Relaxed surfaces of TaN4Si2 (R3m)

Miller indices refer to the conventional cell with roughly a = 3.0 Å, c = 30.0 Å. A slab's termination, or an adsorbate's site, needn't be the most stable one. Unless it was free, the lattice is the bulk crystal's, which may come from another functional.

A (0001) slab (8 N, 4 Si and 2 Ta atoms, net moment 1.7 μB), relaxed in r2SCAN with the first 6 atoms held:
14
Lattice="2.9511 0 0 -1.4756 2.5557 0 0 0 32.0125" pbc="T T F"
N 0 1.704 12.177
Si 0 1.704 13.917
N 0 0 14.392
N 0 1.704 17.621
Si 1.476 0.852 18.099
N 1.476 0.852 19.837
N 0 0 7.451
Si 0 1.704 7.93
N 0 1.704 9.669
Ta 1.476 0.852 10.923
Ta 0 0 21.092
N 1.476 0.852 22.346
Si 1.476 0.852 24.085
N 0 1.704 24.563
